Relaxed structures: P6/mmm YCu5(0001) on P63/mmc Hf(0001)

3 cells of YCu5(0001) on 7 of Hf(0001), with [01-10] along [5-4-10]; the film is strained by −2.7% and −2.7% in the plane and +2.2% along its normal. The learned potential PET-MAD placed the film on the substrate, for up to three pairs of terminations. DFT then relaxed up to 6 Å on each side of the interface, with the rest of the substrate held and the rest of the film rigid, and the same atoms of each slab alone.

The interface (45 Cu, 35 Hf and 9 Y atoms), relaxed in r2SCAN+rVV10:
89
Lattice="-1.5914 8.269 0 -6.3655 -5.5126 0 0 0 35.84" pbc="T T F"
Hf -6.369 -1.838 6.702
Hf -3.186 -1.838 6.702
Hf -4.778 0.919 6.702
Hf -1.595 0.919 6.702
Hf -6.369 3.675 6.702
Hf -3.186 3.675 6.702
Hf -1.595 6.431 6.702
Hf -6.366 -3.676 9.123
Hf -4.775 -0.92 9.123
Hf -1.592 -0.92 9.123
Hf -6.366 1.836 9.123
Hf -3.183 1.836 9.123
Hf -4.775 4.593 9.123
Hf -1.592 4.593 9.123
Hf -6.365 -1.837 11.686
Hf -3.183 -1.837 11.686
Hf -4.774 0.919 11.686
Hf -1.591 0.919 11.686
Hf -6.365 3.675 11.686
Hf -3.183 3.675 11.686
Hf -1.591 6.431 11.686
Hf -6.36 -3.709 14.195
Hf -4.768 -0.881 14.236
Hf -1.619 -0.892 14.206
Hf -6.318 1.828 14.216
Hf -4.78 4.618 14.244
Hf -1.644 4.572 14.184
Hf -3.196 1.875 14.283
Hf -6.436 -1.851 16.571
Hf -1.553 6.412 16.572
Hf -3.192 -1.828 16.672
Hf -1.583 0.927 16.66
Hf -6.404 3.643 16.656
Hf -4.771 0.872 16.778
Hf -3.199 3.73 16.768
Cu -7.164 -0.47 18.831
Cu -6.454 1.878 18.83
Cu -1.573 2.701 18.816
Cu -5.517 -2.394 18.924
Cu -2.652 0.383 18.935
Cu -2.503 6.931 18.921
Cu -4.012 2.297 18.96
Cu -5.395 4.171 18.96
Cu -3.213 -1.862 19.209
Y -6.403 -4.613 20.714
Y -4.855 -0.037 20.843
Y -3.164 4.602 20.856
Cu -6.924 -1.88 20.952
Cu -7.463 0.93 20.961
Cu -2.684 1.818 20.974
Cu -5.343 2.743 20.991
Cu -4.309 -2.838 21.083
Cu -2.126 -0.868 21.076
Cu -5.618 -2.312 23.039
Cu -3.219 -1.854 23.041
Cu -7.197 -0.477 22.996
Cu -2.424 0.458 23.043
Cu -6.402 1.82 23.01
Cu -4.012 2.281 23.021
Cu -1.627 2.741 23.004
Cu -5.606 4.105 23.048
Cu -2.413 6.874 23.037
Y -6.401 -4.611 25.077
Cu -4.279 -2.773 25.061
Cu -6.933 -1.853 25.061
Cu -2.159 -0.934 25.061
Y -4.809 -0.017 25.077
Cu -7.462 0.902 25.061
Cu -2.688 1.821 25.061
Cu -5.342 2.741 25.061
Y -3.218 4.576 25.077
Cu -5.603 -2.312 27.104
Cu -3.217 -1.853 27.106
Cu -7.195 -0.476 27.106
Cu -2.421 0.442 27.106
Cu -6.399 1.822 27.106
Cu -4.012 2.281 27.104
Cu -1.625 2.741 27.106
Cu -5.603 4.117 27.106
Cu -2.42 6.875 27.104
Y -6.406 -4.608 29.063
Cu -4.284 -2.772 29.149
Cu -6.933 -1.853 29.149
Cu -2.159 -0.934 29.149
Y -4.814 -0.014 29.063
Cu -7.466 0.903 29.149
Cu -2.692 1.822 29.149
Cu -5.342 2.741 29.149
Y -3.223 4.579 29.063

The strained slab of P6/mmm YCu5(0001) alone (45 Cu and 9 Y atoms), relaxed in r2SCAN+rVV10:
54
Lattice="-1.5914 8.269 0 -6.3655 -5.5126 0 0 0 24" pbc="T T F"
Cu -5.617 -2.314 6.94
Cu -3.229 -1.853 6.941
Cu -7.207 -0.475 6.943
Cu -2.432 0.444 6.942
Cu -6.412 1.823 6.941
Cu -4.024 2.281 6.939
Cu -1.637 2.741 6.942
Cu -5.615 4.12 6.942
Cu -2.434 6.874 6.942
Y -6.414 -4.608 8.83
Y -4.82 -0.015 8.829
Y -3.227 4.58 8.831
Cu -4.29 -2.772 8.938
Cu -6.938 -1.852 8.937
Cu -2.168 -0.933 8.938
Cu -7.47 0.906 8.938
Cu -2.702 1.824 8.938
Cu -5.348 2.741 8.938
Cu -5.614 -2.314 10.954
Cu -3.227 -1.854 10.953
Cu -7.205 -0.477 10.952
Cu -2.432 0.442 10.953
Cu -6.408 1.821 10.953
Cu -4.021 2.283 10.955
Cu -1.634 2.738 10.952
Cu -5.615 4.117 10.953
Cu -2.431 6.873 10.953
Y -6.409 -4.611 12.988
Cu -4.287 -2.773 12.972
Cu -6.941 -1.853 12.973
Cu -2.167 -0.934 12.973
Y -4.817 -0.017 12.988
Cu -7.47 0.903 12.972
Cu -2.696 1.821 12.972
Cu -5.35 2.741 12.973
Y -3.226 4.577 12.988
Cu -5.611 -2.312 15.015
Cu -3.225 -1.853 15.017
Cu -7.203 -0.476 15.018
Cu -2.429 0.443 15.018
Cu -6.407 1.822 15.017
Cu -4.02 2.282 15.015
Cu -1.633 2.741 15.017
Cu -5.612 4.118 15.018
Cu -2.429 6.876 15.015
Y -6.414 -4.608 16.975
Y -4.823 -0.014 16.975
Y -3.231 4.58 16.975
Cu -4.292 -2.772 17.061
Cu -6.941 -1.852 17.061
Cu -2.167 -0.933 17.061
Cu -7.474 0.903 17.061
Cu -2.7 1.822 17.061
Cu -5.35 2.742 17.061

The interface (45 Cu, 35 Hf and 9 Y atoms), relaxed in r2SCAN+rVV10:
89
Lattice="-1.5914 8.269 0 -6.3655 -5.5126 0 0 0 35.84" pbc="T T F"
Hf -6.369 -1.838 6.613
Hf -3.186 -1.838 6.613
Hf -4.778 0.919 6.613
Hf -1.595 0.919 6.613
Hf -6.369 3.675 6.613
Hf -3.186 3.675 6.613
Hf -1.595 6.431 6.613
Hf -6.366 -3.676 9.034
Hf -4.775 -0.92 9.034
Hf -1.592 -0.92 9.034
Hf -6.366 1.836 9.034
Hf -3.183 1.836 9.034
Hf -4.775 4.593 9.034
Hf -1.592 4.593 9.034
Hf -6.365 -1.837 11.597
Hf -3.183 -1.837 11.597
Hf -4.774 0.919 11.597
Hf -1.591 0.919 11.597
Hf -6.365 3.675 11.597
Hf -3.183 3.675 11.597
Hf -1.591 6.431 11.597
Hf -6.359 -3.674 14.123
Hf -4.771 -0.918 14.109
Hf -1.597 -0.906 14.125
Hf -6.367 1.837 14.121
Hf -1.602 4.594 14.15
Hf -3.181 1.861 14.154
Hf -4.758 4.601 14.16
Hf -6.36 -1.847 16.567
Hf -3.179 -1.836 16.586
Hf -4.768 0.898 16.57
Hf -1.567 0.889 16.582
Hf -6.391 3.645 16.57
Hf -3.181 3.668 16.584
Hf -1.583 6.46 16.57
Cu -2.817 0.981 18.893
Cu -5.309 2.014 18.889
Cu -0.673 2.655 18.895
Cu -5.705 4.701 18.888
Cu -1.036 5.343 18.889
Cu -3.542 6.354 18.898
Y -4.771 -0.917 19.432
Y -7.955 2.757 19.447
Y -3.182 3.674 19.68
Cu -5.569 -3.211 21.082
Cu -3.183 -2.722 21.126
Cu -7.124 -1.393 21.129
Cu -2.383 -0.461 21.069
Cu -6.36 0.92 21.077
Cu -4.005 1.352 21.134
Cu -1.59 1.805 21.132
Cu -5.604 3.234 21.133
Cu -2.353 5.994 21.135
Cu -7.42 -0.004 23.148
Cu -2.658 0.916 23.146
Cu -5.304 1.843 23.148
Cu -3.701 6.436 23.147
Cu -4.24 -3.665 23.151
Cu -0.536 2.749 23.151
Y -4.774 -0.92 23.332
Y -7.951 2.76 23.342
Y -3.183 3.677 23.391
Cu -5.567 -3.214 25.232
Cu -3.181 -2.755 25.232
Cu -7.16 -1.378 25.232
Cu -2.385 -0.459 25.232
Cu -6.364 0.92 25.232
Cu -3.976 1.38 25.232
Cu -1.59 1.839 25.232
Cu -5.568 3.216 25.232
Cu -2.384 5.973 25.232
Cu -4.242 -3.671 27.248
Cu -6.889 -2.753 27.249
Cu -7.424 0.004 27.248
Cu -2.65 0.923 27.248
Cu -5.297 1.841 27.249
Cu -3.706 6.435 27.249
Y -6.36 -5.508 27.357
Y -4.769 -0.915 27.357
Y -3.178 3.679 27.357
Cu -5.569 -3.215 29.248
Cu -3.182 -2.753 29.245
Cu -7.159 -1.375 29.245
Cu -2.385 -0.456 29.245
Cu -6.364 0.922 29.245
Cu -3.977 1.379 29.248
Cu -1.59 1.841 29.245
Cu -5.568 3.219 29.245
Cu -2.386 5.973 29.248

The strained slab of P6/mmm YCu5(0001) alone (45 Cu and 9 Y atoms), relaxed in r2SCAN+rVV10:
54
Lattice="-1.5914 8.269 0 -6.3655 -5.5126 0 0 0 24" pbc="T T F"
Cu -4.255 -3.668 6.929
Cu -6.886 -2.756 6.929
Cu -2.663 0.926 6.929
Cu -5.295 1.838 6.929
Cu -1.072 5.52 6.929
Cu -3.704 6.432 6.929
Y -4.775 -0.915 7.111
Y -0.001 0.004 7.111
Y -3.183 3.679 7.111
Cu -5.57 -3.212 8.979
Cu -3.183 -2.753 8.975
Cu -2.388 -0.456 8.975
Cu -6.366 0.922 8.975
Cu -3.979 1.382 8.979
Cu -1.592 1.841 8.975
Cu -5.57 3.219 8.975
Cu -0.796 4.138 8.975
Cu -2.387 5.976 8.979
Cu -4.241 -3.673 11.013
Cu -2.124 -1.834 11.013
Y -4.774 -0.916 11.026
Cu -7.424 0.002 11.012
Y 0 0.003 11.027
Cu -2.65 0.921 11.012
Cu -5.307 1.841 11.012
Cu -0.533 2.76 11.013
Y -3.183 3.678 11.026
Cu -5.569 -3.213 13.048
Cu -3.183 -2.754 13.048
Cu -2.387 -0.458 13.048
Cu -6.366 0.921 13.048
Cu -3.977 1.38 13.048
Cu -1.592 1.84 13.048
Cu -5.57 3.217 13.048
Cu -0.796 4.136 13.048
Cu -2.386 5.974 13.048
Cu -4.243 -3.67 15.064
Cu -6.89 -2.752 15.065
Cu -2.116 -1.833 15.065
Cu -7.426 0.005 15.064
Cu -2.652 0.924 15.064
Cu -5.299 1.842 15.065
Y -6.362 -5.507 15.173
Y -4.771 -0.914 15.173
Y -3.179 3.68 15.173
Cu -5.571 -3.213 17.064
Cu -3.184 -2.752 17.061
Cu -2.387 -0.455 17.061
Cu -6.366 0.923 17.061
Cu -3.979 1.38 17.064
Cu -1.592 1.842 17.061
Cu -5.57 3.22 17.061
Cu -0.796 4.139 17.061
Cu -2.388 5.974 17.064
